Relaxed surfaces of Cs2HoF5 (Pnma)

Miller indices refer to the conventional cell with roughly a = 11.7 Å, b = 7.5 Å, c = 7.0 Å. A slab's termination, or an adsorbate's site, needn't be the most stable one. Unless it was free, the lattice is the bulk crystal's, which may come from another functional.

A (110) slab (16 Cs, 40 F and 8 Ho atoms), relaxed in r2SCAN+rVV10:
64
Lattice="7.0933 0 0 0 13.9502 0 0 0 29.321" pbc="T T F"
F 1.065 1.365 8.467
F 6.153 3.703 9.042
F 4.16 10.533 9.119
Cs 2.96 13.193 9.087
Cs 0.045 6.398 9.158
F 4.448 7.444 9.223
F 1.292 9.108 9.235
F 5.043 0.965 9.863
Ho 6.9 1.967 10.015
Ho 3.21 8.92 10.111
Cs 3.795 4.628 10.311
Cs 6.681 11.376 10.278
F 0.764 0.241 10.987
F 1.189 3.365 11
F 2.349 7.144 11.054
F 2.335 10.407 11.593
F 4.555 9.114 11.844
F 4.349 12.478 11.808
F 6.383 5.553 12
F 6.055 2.62 12.067
Cs 3.3 1.229 12.371
Cs 0.298 8.246 12.701
F 2.584 4.2 12.998
Ho 0.424 4.038 13.054
F 6.069 10.778 13.188
Ho 3.902 10.88 13.169
Cs 6.748 13.585 13.543
Cs 3.875 6.644 13.596
F 2.535 12.41 14.045
F 0.984 2.211 14.068
F 2.804 9.348 14.243
F 0.972 5.758 14.504
F 6.121 4.19 14.817
F 4.289 0.599 15.078
F 6.109 7.736 15.253
F 4.558 11.487 15.276
Cs 3.219 3.303 15.725
Cs 0.345 10.313 15.778
F 1.024 13.12 16.133
Ho 3.192 13.017 16.152
F 4.509 5.747 16.323
Ho 6.669 5.909 16.267
Cs 6.796 1.701 16.62
Cs 3.793 8.718 16.95
F 0.71 4.394 17.321
F 1.038 7.327 17.254
F 2.538 0.833 17.477
F 2.744 11.42 17.513
F 4.759 13.49 17.728
F 4.745 2.803 18.267
F 5.904 6.582 18.321
F 6.33 9.706 18.334
Cs 3.298 5.319 19.01
Cs 0.412 12.521 19.043
Ho 3.883 1.027 19.21
Ho 0.194 7.98 19.306
F 2.051 8.982 19.458
F 5.802 0.839 20.086
F 2.645 2.503 20.098
Cs 7.048 3.549 20.163
Cs 4.133 10.704 20.234
F 2.933 13.364 20.202
F 0.94 6.244 20.279
F 6.028 8.582 20.854

A (110) slab (16 Cs, 40 F and 8 Ho atoms), relaxed in r2SCAN+rVV10:
64
Lattice="7.0933 0 0 0 13.9502 0 0 0 28.68" pbc="T T F"
F 4.359 9.189 8.536
F 4.294 12.503 8.51
F 6.375 5.559 8.815
Cs 0.169 8.299 8.82
Cs 3.477 1.334 8.871
F 6.132 2.462 8.893
F 2.191 4.085 8.888
Ho 0.275 3.945 9.771
Cs 3.785 6.515 9.837
F 6.24 10.771 9.811
Ho 4.109 10.871 9.826
Cs 6.906 13.585 9.94
F 2.704 9.413 10.648
F 2.583 12.32 10.649
F 1.156 2.176 10.719
F 1.132 5.533 11.172
F 6.089 4.128 11.549
F 6.199 7.6 11.493
F 4.331 0.533 11.683
F 4.648 11.464 11.923
Cs 3.257 3.298 12.284
Cs 0.39 10.187 12.266
F 1.012 13.138 12.599
Ho 3.165 12.991 12.744
F 4.552 5.831 12.844
Ho 6.714 5.949 12.801
Cs 6.795 1.632 13.261
Cs 3.88 8.629 13.252
F 0.998 7.456 13.727
F 0.786 4.427 13.807
F 2.604 11.235 13.875
F 2.541 0.74 14.166
F 4.552 13.21 14.514
F 4.489 2.715 14.805
F 6.307 9.524 14.873
F 6.095 6.494 14.953
Cs 3.214 5.321 15.428
Cs 0.299 12.318 15.419
F 2.541 8.119 15.836
Ho 3.928 0.96 15.936
Ho 0.379 8.001 15.879
F 6.081 0.812 16.081
Cs 6.703 3.763 16.414
Cs 3.836 10.652 16.396
F 2.445 2.486 16.757
F 2.762 13.418 16.997
F 1.004 9.823 17.131
F 0.894 6.351 17.187
F 5.961 8.418 17.508
F 4.51 1.63 18.031
F 4.39 4.537 18.032
F 5.937 11.774 17.961
Cs 0.187 0.365 18.74
Cs 3.308 7.435 18.843
Ho 2.985 3.08 18.854
F 0.853 3.179 18.869
Ho 6.818 10.005 18.909
F 4.902 9.865 19.792
F 0.962 11.488 19.787
Cs 3.616 12.616 19.809
Cs 6.924 5.651 19.86
F 0.718 8.391 19.865
F 2.735 4.761 20.144
F 2.799 1.448 20.17

A (010) slab (16 Cs, 40 F and 8 Ho atoms), relaxed in r2SCAN+rVV10 with the first 24 atoms held:
64
Lattice="7.0933 0 0 0 11.7798 0 0 0 31.2993" pbc="T T F"
F 4.512 2.05 13.781
F 0.781 4.035 13.781
F 4.566 5.659 13.781
Ho 6.713 5.858 13.781
F 6.128 7.94 13.781
F 2.766 9.925 13.781
F 6.074 11.549 13.781
Ho 3.927 11.748 13.781
F 2.546 0.727 15.378
F 1 6.617 15.378
Cs 3.237 3.896 15.636
Cs 0.31 9.786 15.636
Cs 6.784 1.994 15.663
Cs 3.856 7.883 15.663
F 6.093 5.163 15.921
F 4.547 11.053 15.921
Ho 3.166 0.032 17.518
F 1.019 0.231 17.518
F 4.327 1.855 17.518
F 0.965 3.84 17.518
Ho 0.381 5.922 17.518
F 2.528 6.12 17.518
F 6.313 7.745 17.518
F 2.581 9.73 17.518
Cs 6.453 2.389 8.147
Cs 4.187 8.279 8.147
F 6.198 5.479 8.401
F 4.442 11.369 8.401
F 1.398 0.781 9.523
F 2.149 6.671 9.523
F 0.929 3.937 10.041
F 2.618 9.827 10.041
Ho 3.303 0.073 10.11
Ho 0.244 5.963 10.11
F 4.483 1.882 10.169
F 6.157 7.772 10.169
F 6.049 5.14 11.699
F 4.591 11.03 11.699
Cs 3.265 3.938 11.772
Cs 0.282 9.828 11.772
Cs 6.905 1.967 11.894
Cs 3.735 7.857 11.894
F 2.499 0.663 12.186
F 1.047 6.553 12.186
F 6.046 5.227 19.114
F 4.594 11.117 19.114
Cs 3.358 3.923 19.406
Cs 0.188 9.813 19.406
Cs 6.811 1.952 19.528
Cs 3.829 7.841 19.528
F 2.502 0.75 19.6
F 1.045 6.64 19.6
F 0.936 4.008 21.131
F 2.61 9.898 21.131
Ho 6.849 5.817 21.189
Ho 3.791 11.707 21.189
F 4.475 1.953 21.258
F 6.165 7.843 21.258
F 4.944 5.108 21.776
F 5.695 10.998 21.776
F 2.651 0.411 22.898
F 0.895 6.301 22.898
Cs 2.906 3.501 23.153
Cs 0.641 9.391 23.153

A (210) slab (24 Cs, 60 F and 12 Ho atoms), relaxed in r2SCAN+rVV10:
96
Lattice="7.0933 0 0 0 19.03 0 0 0 30.8577" pbc="T T F"
F 6.362 3.201 8.363
F 4.278 12.716 8.363
F 2.265 1.979 9.043
F 1.281 11.494 9.043
Cs 3.953 4.369 9.098
Cs 6.687 13.884 9.098
F 6.194 0.44 9.555
F 4.446 9.955 9.555
Cs 0.054 8.934 9.848
Cs 3.492 18.449 9.848
Ho 0.31 2.173 9.85
Ho 3.237 11.688 9.85
F 6.129 6.235 10.27
F 4.511 15.75 10.27
F 1.152 4.117 10.699
F 2.394 13.632 10.699
F 1.166 0.827 11.374
F 6.048 2.967 11.399
F 2.381 10.342 11.374
F 4.592 12.482 11.399
Cs 3.774 7.75 11.475
Cs 6.866 17.265 11.475
Ho 6.689 5.107 12.015
Ho 3.951 14.622 12.015
F 4.52 4.98 12.087
F 6.119 14.495 12.087
F 0.96 6.848 12.331
F 2.586 16.363 12.331
Cs 3.24 2.405 12.444
Cs 0.306 11.92 12.444
F 6.285 9.185 12.748
F 4.354 18.7 12.748
F 0.708 3.997 13.517
F 2.838 13.512 13.517
F 6.048 6.384 13.821
F 4.592 15.899 13.821
Cs 6.772 1.193 13.886
Cs 3.868 10.708 13.886
F 2.517 8.178 14.043
F 1.029 17.693 14.043
Ho 0.367 8.091 14.202
Ho 3.18 17.606 14.202
Cs 3.196 5.334 14.644
Cs 0.351 14.849 14.644
F 2.537 0.645 15.047
F 4.481 2.722 15.025
F 1.01 10.16 15.047
F 6.159 12.237 15.025
F 0.934 6.793 15.833
F 6.083 8.87 15.811
F 2.613 16.308 15.833
F 4.556 18.385 15.811
Cs 6.742 4.181 16.213
Cs 3.898 13.696 16.213
Ho 3.913 1.424 16.656
Ho 6.727 10.939 16.656
F 6.064 1.337 16.815
F 4.576 10.852 16.815
F 2.501 3.131 17.036
Cs 3.225 8.322 16.971
F 1.045 12.646 17.036
Cs 0.322 17.837 16.971
F 4.255 5.518 17.341
F 6.385 15.033 17.341
F 2.739 0.33 18.11
F 0.808 9.844 18.11
Cs 6.787 7.11 18.413
Cs 3.853 16.625 18.413
F 4.507 2.667 18.526
F 6.133 12.182 18.526
Ho 3.142 4.408 18.843
F 0.974 4.535 18.771
Ho 0.404 13.923 18.843
F 2.573 14.05 18.771
Cs 0.228 1.765 19.382
Cs 3.319 11.28 19.382
F 2.501 6.548 19.459
F 4.712 8.688 19.483
F 1.045 16.063 19.459
F 5.928 18.203 19.483
F 4.699 5.398 20.159
F 5.941 14.913 20.159
F 2.582 3.28 20.587
F 0.965 12.795 20.587
Cs 3.601 0.581 21.01
Ho 3.856 7.342 21.008
Cs 7.039 10.096 21.01
Ho 6.783 16.857 21.008
F 2.647 9.074 21.303
F 0.9 18.589 21.303
Cs 0.406 5.146 21.759
F 5.812 7.536 21.815
Cs 3.141 14.661 21.759
F 4.828 17.051 21.815
F 2.815 6.314 22.495
F 0.732 15.829 22.495

A (111) slab (24 Cs, 60 F and 12 Ho atoms), relaxed in r2SCAN+rVV10:
96
Lattice="10.3033 0 0 4.8834 12.8542 0 0 0 31.711" pbc="T T F"
F 1.625 0.848 8.112
F 3.799 6.556 8.893
F 12.851 9.394 9.032
Cs 7.153 10.656 9.264
Cs 4.511 3.995 9.601
Ho 1.181 1.503 10.014
F 1.741 3.581 10.003
F 9.457 2.206 10.127
Cs 9.699 5.393 10.142
Cs 12.725 12.123 10.052
F 5.227 12.395 10.348
Ho 3.376 7.988 10.352
F 3.283 0.734 10.451
F 8.012 7.931 10.67
F 6.83 5.341 10.806
F 5.43 8.658 10.763
F 11.921 7.067 11.167
Cs 10.191 9.421 11.703
F 13.132 9.632 11.723
F 4.39 6.537 11.835
Ho 6.577 7.094 12.043
F 7.991 11.287 12.044
Cs 7.31 2.801 12.105
F 1.617 1.6 12.197
F 10.533 12.565 12.36
F 4.361 2.483 12.534
Ho 3.556 0.47 12.652
Cs 2.154 4.604 12.817
Cs 5.076 11.035 12.806
F 8.247 0.009 12.857
F 8.536 7.336 13.28
F 9.49 4.446 13.368
F 6.792 5.514 13.637
F 5.8 8.317 13.658
Cs 12.928 8.288 14.185
F 7 12.799 14.177
F 10.857 10.419 14.429
Ho 11.678 12.42 14.381
Cs 10.097 1.741 14.492
F 4.708 0.327 14.647
F 7.185 1.656 14.807
Cs 7.899 10.044 14.833
Ho 8.698 5.776 14.891
F 13.609 11.36 15.095
Cs 4.925 3.501 15.244
F 10.811 6.42 15.31
F 1.99 3.31 15.547
F 3.098 5.806 15.477
F 7.205 4.99 16.234
F 8.314 7.485 16.164
F 9.796 4.375 16.401
Cs 5.378 7.294 16.467
F 11.881 12.29 16.616
Ho 11.908 5.019 16.82
Cs 2.404 0.751 16.878
F 13.421 9.139 16.904
F 5.596 10.469 17.064
Cs 10.51 9.054 17.219
F 9.75 0.377 17.282
Ho 13.812 11.229 17.33
Cs 7.678 2.507 17.526
F 8.187 10.851 17.534
F 4.503 2.478 18.053
F 3.511 5.281 18.074
F 11.117 6.349 18.343
F 1.768 3.459 18.431
Cs 8.149 6.191 18.894
F 12.36 10.786 18.854
Cs 10.111 12.615 18.905
Ho 6.748 10.326 19.059
F 5.943 8.312 19.177
F 4.653 11.085 19.351
F 8.686 9.195 19.514
Cs 13.296 7.994 19.606
Ho 3.727 3.701 19.668
F 7.195 12.363 19.667
F 5.914 4.258 19.876
F 7.474 1.163 19.989
Cs 10.416 1.374 20.008
F 8.685 3.728 20.544
F 4.874 2.137 20.948
F 3.474 5.454 20.905
F 2.291 2.864 21.042
F 7.02 10.061 21.26
Ho 6.928 2.807 21.359
F 9.959 11.255 21.363
Cs 10.907 5.402 21.569
F 11.15 8.589 21.584
F 8.562 7.214 21.708
Ho 9.122 9.292 21.697
Cs 12.765 11.526 21.659
Cs 5.792 6.8 22.11
Cs 3.15 0.139 22.447
F 7.756 1.401 22.679
F 6.504 4.239 22.818
F 8.678 9.947 23.599

A (100) slab (8 Cs, 20 F and 4 Ho atoms), relaxed in r2SCAN+rVV10:
32
Lattice="7.0933 0 0 0 7.4729 0 0 0 26.3701" pbc="T T F"
F 6.106 1.868 8.222
Cs 3.966 3.744 8.362
F 6.198 5.605 8.435
Cs 3.966 7.465 8.362
F 1.094 0.289 9.646
F 1.094 3.448 9.646
F 2.561 5.605 9.949
Ho 0.379 5.605 10.155
Ho 6.742 1.868 10.262
F 4.555 1.868 10.475
F 6.055 4.014 10.895
F 6.055 7.195 10.895
F 0.713 1.868 12.157
F 0.926 5.605 12.247
Cs 3.174 0.027 12.253
Cs 3.174 3.71 12.253
F 4.473 1.868 14.123
Cs 6.721 3.763 14.117
Cs 6.721 7.446 14.117
F 4.26 5.605 14.213
F 2.508 0.278 15.475
F 2.508 3.459 15.475
F 1.008 5.605 15.895
Ho 3.195 5.605 16.108
Ho 3.926 1.868 16.215
F 6.108 1.868 16.421
F 4.641 4.025 16.724
F 4.641 7.184 16.724
F 2.652 1.868 17.935
Cs 0.419 0.007 18.008
Cs 0.419 3.729 18.008
F 2.559 5.605 18.149

A (110) slab (24 Cs, 60 F and 12 Ho atoms), relaxed in r2SCAN+rVV10 with the first 40 atoms held:
96
Lattice="7.0933 0 0 0 13.9502 0 0 0 35.6312" pbc="T T F"
F 2.546 12.417 14.042
F 2.766 9.382 14.076
F 0.965 2.242 14.181
F 1 5.732 14.5
F 6.093 4.215 14.821
F 6.128 7.705 15.14
F 4.327 0.565 15.245
F 4.547 11.48 15.279
Cs 3.237 3.297 15.74
Cs 0.31 10.258 15.717
F 1.019 13.144 16.115
Ho 3.166 12.976 16.221
Ho 6.713 5.947 16.255
F 4.566 5.78 16.362
Cs 6.784 1.676 16.737
Cs 3.856 8.666 16.759
F 0.781 4.408 17.232
F 1 7.443 17.197
F 2.581 11.218 17.336
F 2.546 0.759 17.655
F 4.547 13.191 17.976
F 4.512 2.732 18.295
F 6.093 6.507 18.434
F 6.313 9.542 18.4
Cs 3.237 5.285 18.872
Cs 0.31 12.274 18.895
F 2.528 8.171 19.27
Ho 3.927 0.974 19.41
Ho 0.381 8.003 19.376
F 6.074 0.806 19.517
Cs 6.784 3.692 19.914
Cs 3.856 10.653 19.892
F 2.546 2.47 20.352
F 2.766 13.385 20.387
F 0.965 6.245 20.491
F 1 9.736 20.81
F 6.093 8.218 21.131
F 6.128 11.709 21.45
F 4.547 1.533 21.589
F 4.327 4.568 21.555
F 0.882 1.214 8.453
F 6.201 3.726 9.063
Cs 0.059 6.409 9.134
F 4.187 10.549 9.066
Cs 2.946 13.205 9.124
F 4.479 7.46 9.191
F 1.305 9.11 9.222
F 4.903 1.129 9.913
Ho 6.848 1.953 10.044
Ho 3.24 8.941 10.07
Cs 3.788 4.584 10.291
Cs 6.701 11.391 10.253
F 0.722 0.244 11.029
F 1.183 3.299 11.027
F 2.392 7.154 11.018
F 2.381 10.491 11.498
F 4.577 9.15 11.801
F 4.383 12.541 11.787
F 6.402 5.536 11.995
F 6.045 2.597 12.123
Cs 3.267 1.22 12.462
Cs 0.304 8.259 12.606
F 2.583 4.173 12.992
Ho 0.417 4.019 13.081
Ho 3.911 10.929 13.123
F 6.077 10.806 13.164
Cs 3.889 6.614 13.539
Cs 6.734 13.618 13.592
Cs 0.359 0.333 22.039
Cs 3.205 7.336 22.092
Ho 3.183 3.021 22.508
F 1.016 3.144 22.467
F 4.51 9.777 22.639
Ho 6.676 9.931 22.551
Cs 6.789 5.692 23.026
Cs 3.826 12.73 23.169
F 1.049 11.353 23.508
F 0.691 8.414 23.636
F 2.71 1.409 23.844
F 2.516 4.8 23.831
F 4.712 3.459 24.133
F 4.701 6.796 24.613
F 5.91 10.651 24.604
F 6.371 13.707 24.602
Cs 3.305 9.366 25.34
Cs 0.392 2.559 25.378
Ho 3.853 5.009 25.561
Ho 0.245 11.997 25.587
F 2.191 12.821 25.718
F 5.788 4.841 26.409
F 2.614 6.491 26.441
Cs 4.147 0.745 26.507
Cs 7.034 7.541 26.497
F 2.906 3.401 26.566
F 0.893 10.224 26.568
F 6.211 12.736 27.178
